Relaxed structures: I41/amd GdVO4(100) on P-3m1 Mg3Nb6O11(10-10)

1 cell of GdVO4(100) on 1 of Mg3Nb6O11(10-10), with [001] along [1-210]; the film is strained by +4.0% and −4.5% in the plane and +1.0% along its normal. The learned potential PET-MAD placed the film on the substrate, for up to three pairs of terminations. DFT then relaxed up to 6 Å on each side of the interface, with the rest of the substrate held and the rest of the film rigid, and the same atoms of each slab alone.

The interface (12 Gd, 15 Mg, 30 Nb, 103 O and 12 V atoms), relaxed in r2SCAN+rVV10:
172
Lattice="6.0312 0 0 0 7.4452 0 0 0 60.48" pbc="T T F"
O 4.824 3.696 6.602
O 3 5.991 7.522
Nb 5.971 2.555 7.589
Mg 3.034 0.416 7.728
O 0.068 6.155 7.677
O 1.443 1.285 8.326
Nb 4.674 4.863 8.254
O 4.641 1.26 8.382
Nb 1.466 4.984 8.442
Mg 0.011 0.005 9.242
O 3.043 3.733 9.173
Nb 1.42 2.619 9.982
Nb 4.659 2.612 9.996
O 4.619 6.17 10.004
O 1.441 6.153 10.069
O 0.022 1.3 10.834
Nb 6.011 4.863 10.82
O 3.03 1.413 10.916
Mg 3.067 6.892 10.988
O 1.503 3.713 11.81
O 4.513 3.724 11.803
Mg 0 0.567 12.692
O 0 6.053 12.692
Nb 3.016 2.581 12.82
O 3.016 6.161 12.802
O 1.603 1.284 13.618
O 4.428 1.284 13.618
Nb 1.618 4.864 13.627
Nb 4.413 4.864 13.627
Mg 3.016 0 14.433
O 0 3.723 14.433
Nb 1.618 2.581 15.24
Nb 4.413 2.581 15.24
O 1.603 6.161 15.249
O 4.428 6.161 15.249
Nb 3.016 4.864 16.047
O 3.016 1.284 16.064
O 0 1.393 16.175
Mg 0 6.878 16.175
O 1.508 3.723 17.045
O 4.523 3.723 17.045
Mg 3.016 0.567 17.916
O 3.016 6.053 17.916
Nb 0 2.581 18.043
O 0 6.161 18.026
O 1.413 1.284 18.841
O 4.619 1.284 18.841
Nb 1.398 4.864 18.85
Nb 4.634 4.864 18.85
Mg 0 0 19.657
O 3.016 3.723 19.657
Nb 1.398 2.581 20.463
Nb 4.634 2.581 20.463
O 1.413 6.161 20.472
O 4.619 6.161 20.472
O 0 1.284 21.288
Nb 0 4.864 21.27
O 3.016 1.393 21.398
Mg 3.016 6.878 21.398
O 1.508 3.723 22.268
O 4.523 3.723 22.268
Mg 0 0.567 23.139
O 0 6.053 23.139
O 3.016 6.161 23.249
Nb 3.016 2.581 23.266
O 1.603 1.284 24.064
O 4.428 1.284 24.064
Nb 1.618 4.864 24.073
Nb 4.413 4.864 24.073
Mg 3.016 0 24.88
O 0 3.723 24.88
Nb 1.618 2.581 25.687
Nb 4.413 2.581 25.687
O 1.603 6.161 25.695
O 4.428 6.161 25.695
O 3.016 1.284 26.511
Nb 3.016 4.864 26.494
O 0 1.393 26.621
Mg 0 6.878 26.621
O 1.514 3.728 27.487
O 4.52 3.728 27.488
Mg 3.024 0.581 28.352
O 2.997 6.043 28.386
Nb 0.011 2.576 28.473
O 6.023 6.143 28.467
O 4.644 1.284 29.235
O 1.421 1.303 29.275
Nb 1.38 4.839 29.327
Nb 4.629 4.862 29.311
Mg 6.013 0.007 30.086
O 3.015 3.735 30.081
Nb 4.657 2.598 30.93
O 4.609 6.148 30.945
O 1.359 6.157 30.88
Nb 1.443 2.539 30.97
Mg 2.942 7.013 31.526
O 0.024 1.306 31.633
O 3.069 1.452 31.596
Nb 6.014 4.856 31.781
O 4.575 3.701 32.621
O 1.357 3.597 33.002
O 2.26 6.975 33.372
O 5.875 5.766 34.223
V 2.439 3.442 34.463
V 0.968 7.066 34.5
O 5.927 0.968 34.578
O 3.406 2.033 34.622
Gd 5.397 3.274 34.645
O 3.472 4.73 34.82
Gd 3.976 7.117 34.797
O 1.359 3.384 35.78
O 1.871 6.99 35.943
O 5.014 3.315 36.926
O 4.365 7.037 36.952
O 2.869 1.97 38.2
Gd 0.917 3.316 38.218
V 3.919 3.314 38.237
O 2.869 4.656 38.219
O 0.464 0.939 38.263
O 0.461 5.687 38.264
Gd 2.418 7.029 38.252
V 5.46 7.037 38.275
O 4.976 3.315 39.569
O 4.369 7.031 39.568
O 1.354 3.311 40.53
O 1.96 7.036 40.529
O 5.868 0.926 41.858
O 3.474 1.971 41.854
V 2.425 3.31 41.857
Gd 5.435 3.311 41.857
O 3.473 4.651 41.859
O 5.875 5.694 41.857
V 0.89 7.035 41.857
Gd 3.911 7.032 41.857
O 1.354 3.308 43.184
O 1.961 7.037 43.185
O 4.976 3.313 44.145
O 4.37 7.034 44.146
O 0.458 0.928 45.475
O 2.859 1.972 45.472
Gd 0.895 3.309 45.472
V 3.905 3.313 45.473
O 2.852 4.649 45.474
O 0.459 5.694 45.47
Gd 2.419 7.034 45.473
V 5.441 7.033 45.473
O 4.976 3.315 46.801
O 4.369 7.031 46.8
O 1.354 3.311 47.762
O 1.96 7.036 47.761
O 5.867 0.93 49.057
O 3.478 1.967 49.052
V 2.44 3.311 49.066
Gd 5.436 3.313 49.079
O 3.478 4.654 49.058
O 5.871 5.69 49.057
V 0.877 7.034 49.067
Gd 3.912 7.035 49.08
O 1.35 3.309 50.381
O 1.967 7.034 50.383
O 4.955 3.31 51.326
O 4.395 7.032 51.327
Gd 0.884 3.309 52.57
Gd 2.432 7.029 52.57
V 3.933 3.309 52.723
V 5.417 7.032 52.725
O 0.484 0.915 52.769
O 2.837 1.98 52.764
O 2.833 4.636 52.763
O 0.483 5.703 52.764
O 5.104 3.31 53.91
O 4.245 7.032 53.91

The slab of P-3m1 Mg3Nb6O11(10-10) alone (15 Mg, 30 Nb and 55 O atoms), relaxed in r2SCAN+rVV10:
100
Lattice="6.0312 0 0 0 7.4452 0 0 0 40.32" pbc="T T F"
O 4.824 3.696 7.107
O 3 5.991 8.028
Nb 5.971 2.555 8.095
Mg 3.034 0.416 8.233
O 0.068 6.155 8.183
O 1.443 1.285 8.831
Nb 4.674 4.863 8.76
O 4.641 1.26 8.888
Nb 1.466 4.984 8.947
Mg 0.011 0.005 9.748
O 3.043 3.733 9.678
Nb 1.42 2.619 10.487
Nb 4.659 2.612 10.501
O 4.619 6.17 10.509
O 1.441 6.153 10.574
O 0.022 1.3 11.34
Nb 6.011 4.863 11.325
O 3.03 1.413 11.422
Mg 3.067 6.892 11.494
O 1.503 3.713 12.315
O 4.513 3.724 12.308
Mg 0 0.567 13.198
O 0 6.053 13.198
Nb 3.016 2.581 13.325
O 3.016 6.161 13.308
O 1.603 1.284 14.123
O 4.428 1.284 14.123
Nb 1.618 4.864 14.132
Nb 4.413 4.864 14.132
Mg 3.016 0 14.939
O 0 3.723 14.939
Nb 1.618 2.581 15.746
Nb 4.413 2.581 15.746
O 1.603 6.161 15.754
O 4.428 6.161 15.754
O 3.016 1.284 16.57
Nb 3.016 4.864 16.552
O 0 1.393 16.68
Mg 0 6.878 16.68
O 1.508 3.723 17.55
O 4.523 3.723 17.55
Mg 3.016 0.567 18.421
O 3.016 6.053 18.421
Nb 0 2.581 18.548
O 0 6.161 18.531
O 1.413 1.284 19.346
O 4.619 1.284 19.346
Nb 1.398 4.864 19.355
Nb 4.634 4.864 19.355
Mg 0 0 20.162
O 3.016 3.723 20.162
Nb 1.398 2.581 20.969
Nb 4.634 2.581 20.969
O 1.413 6.161 20.977
O 4.619 6.161 20.977
O 0 1.284 21.793
Nb 0 4.864 21.776
O 3.016 1.393 21.903
Mg 3.016 6.878 21.903
O 1.508 3.723 22.774
O 4.523 3.723 22.774
Mg 0 0.567 23.644
O 0 6.053 23.644
Nb 3.016 2.581 23.771
O 3.016 6.161 23.754
O 1.603 1.284 24.57
O 4.428 1.284 24.57
Nb 1.618 4.864 24.578
Nb 4.413 4.864 24.578
Mg 3.016 0 25.385
O 0 3.723 25.385
Nb 1.618 2.581 26.192
Nb 4.413 2.581 26.192
O 1.603 6.161 26.201
O 4.428 6.161 26.201
O 3.016 1.284 27.016
Nb 3.016 4.864 26.999
O 0 1.393 27.126
Mg 0 6.878 27.126
O 1.515 3.723 28
O 4.515 3.72 28.006
Mg 3.061 0.561 28.832
O 3.046 6.035 28.89
Nb 6.006 2.581 28.995
O 0.034 6.14 28.982
O 1.42 1.272 29.734
O 4.625 1.261 29.8
Nb 1.423 4.834 29.829
Nb 4.661 4.831 29.813
O 3.046 3.712 30.614
Mg 0.009 7.436 30.587
Nb 1.469 2.469 31.346
O 4.631 6.162 31.423
O 1.442 6.149 31.464
Nb 4.69 2.569 31.56
Mg 3.027 7.039 32.045
O 0.064 1.264 32.151
Nb 5.945 4.866 32.223
O 3.003 1.452 32.268
O 4.708 3.759 33.172

The strained slab of I41/amd GdVO4(100) alone (12 Gd, 48 O and 12 V atoms), relaxed in r2SCAN+rVV10:
72
Lattice="6.0312 0 0 0 7.4452 0 0 0 33.6" pbc="T T F"
O 1.241 3.326 6.485
O 2.051 7.048 6.485
O 5.847 0.939 7.651
O 3.476 1.99 7.652
V 2.388 3.326 7.69
O 3.476 4.662 7.652
O 5.847 5.713 7.652
V 0.904 7.049 7.689
Gd 5.431 3.326 7.832
Gd 3.891 7.048 7.831
O 1.378 3.326 9.09
O 1.913 7.05 9.089
O 4.963 3.328 10.059
O 4.359 7.051 10.058
O 0.435 0.953 11.393
O 2.856 1.983 11.395
Gd 0.889 3.329 11.366
V 3.891 3.329 11.388
O 2.855 4.675 11.391
O 0.435 5.705 11.392
Gd 2.401 7.052 11.366
V 5.431 7.051 11.388
O 4.964 3.333 12.704
O 4.357 7.049 12.703
O 1.342 3.33 13.665
O 1.948 7.054 13.665
O 5.855 0.945 14.993
O 3.462 1.989 14.989
V 2.413 3.329 14.992
Gd 5.423 3.329 14.992
O 3.461 4.669 14.994
O 5.863 5.713 14.992
V 0.877 7.054 14.992
Gd 3.898 7.05 14.992
O 1.341 3.326 16.319
O 1.948 7.056 16.32
O 4.964 3.331 17.28
O 4.357 7.052 17.281
O 0.445 0.946 18.61
O 2.847 1.99 18.608
Gd 0.883 3.328 18.608
V 3.893 3.331 18.608
O 2.84 4.667 18.608
O 0.446 5.712 18.605
Gd 2.407 7.052 18.608
V 5.429 7.051 18.608
O 4.964 3.333 19.936
O 4.357 7.049 19.935
O 1.342 3.33 20.897
O 1.948 7.054 20.896
O 5.855 0.948 22.192
O 3.466 1.986 22.187
V 2.428 3.329 22.201
Gd 5.423 3.331 22.214
O 3.465 4.672 22.193
O 5.859 5.708 22.192
V 0.865 7.052 22.202
Gd 3.9 7.053 22.215
O 1.337 3.327 23.516
O 1.954 7.052 23.517
O 4.942 3.328 24.461
O 4.383 7.05 24.462
Gd 0.872 3.327 25.705
Gd 2.42 7.047 25.705
O 0.471 0.933 25.904
O 2.825 1.998 25.899
V 3.92 3.327 25.858
O 2.821 4.654 25.898
O 0.471 5.721 25.898
V 5.405 7.05 25.86
O 5.092 3.329 27.045
O 4.233 7.05 27.045
